Relaxed structures from a DFT study of the Σ13 (510)[001] symmetric tilt grain boundary in bcc Fe

They can include metastable forms and reference structures, such as a clean host or a free molecule. Learned potentials proposed many of the starting structures, and made any amorphous part.

One form of the boundary (Fe44, net moment 118.2 μB), relaxed in r2SCAN:
{"group": "Cmc2_1", "cell": {"a": 2.866, "b": 14.616, "c": 25.312}, "sites": [["Fe", "4a", 0, 0.0165, 0.8282], ["Fe", "4a", 0, 0.0533, 0.7], ["Fe", "4a", 0, 0.0626, 0.9562], ["Fe", "4a", 0, 0.0913, 0.5878], ["Fe", "4a", 0, 0.1003, 0.067], ["Fe", "4a", 0, 0.1294, 0.4768], ["Fe", "4a", 0, 0.137, 0.1777], ["Fe", "4a", 0, 0.1605, 0.3714], ["Fe", "4a", 0, 0.1746, 0.2789], ["Fe", "4a", 0, 0.2187, 0.8274], ["Fe", "4a", 0, 0.2404, 0.7186], ["Fe", "4a", 0, 0.2511, 0.9337], ["Fe", "4a", 0, 0.2838, 0.6109], ["Fe", "4a", 0, 0.293, 0.0433], ["Fe", "4a", 0, 0.3232, 0.5003], ["Fe", "4a", 0, 0.3334, 0.1538], ["Fe", "4a", 0, 0.3697, 0.3865], ["Fe", "4a", 0, 0.3747, 0.2693], ["Fe", "4a", 0, 0.4457, 0.7474], ["Fe", "4a", 0, 0.4544, 0.9099], ["Fe", "4a", 0, 0.4769, 0.6332], ["Fe", "4a", 0, 0.4851, 0.0218]]}

The cleaved cell (Fe44, net moment 119.8 μB), relaxed in r2SCAN:
44
Lattice="2.8665 0 0 -1.4332 7.3082 0 0 0 38.3117" pbc="T T F"
Fe 1.434 4.301 7.034
Fe 1.434 7.065 7.544
Fe 0.001 2.5 7.987
Fe 0.001 5.338 8.623
Fe 1.434 0.828 9.159
Fe 1.434 3.624 9.726
Fe 1.434 6.448 10.316
Fe 0.001 1.943 10.853
Fe 0.001 4.756 11.424
Fe 1.434 0.264 11.99
Fe 1.434 3.071 12.54
Fe 1.434 5.881 13.112
Fe 0.001 1.382 13.659
Fe 0.001 4.2 14.239
Fe 0.001 7.01 14.794
Fe 1.434 2.493 15.333
Fe 1.434 5.344 15.929
Fe 0.001 0.832 16.476
Fe 0.001 3.575 16.991
Fe 0.001 6.566 17.654
Fe 1.434 1.858 18.238
Fe 1.434 4.847 18.537
Fe 0.001 0.239 19.722
Fe 0.001 3.196 19.719
Fe 1.434 4.874 20.89
Fe 1.434 1.87 21.206
Fe 0.001 6.586 21.79
Fe 0.001 3.597 22.44
Fe 0.001 0.852 22.97
Fe 1.434 5.363 23.508
Fe 1.434 2.516 24.103
Fe 0.001 7.032 24.644
Fe 0.001 4.219 25.198
Fe 0.001 1.401 25.782
Fe 1.434 5.912 26.315
Fe 1.434 3.095 26.895
Fe 1.434 0.279 27.464
Fe 0.001 4.789 27.994
Fe 0.001 1.962 28.588
Fe 1.434 6.473 29.155
Fe 1.434 3.677 29.688
Fe 1.434 0.839 30.326
Fe 0.001 5.404 30.771
Fe 0.001 2.643 31.278
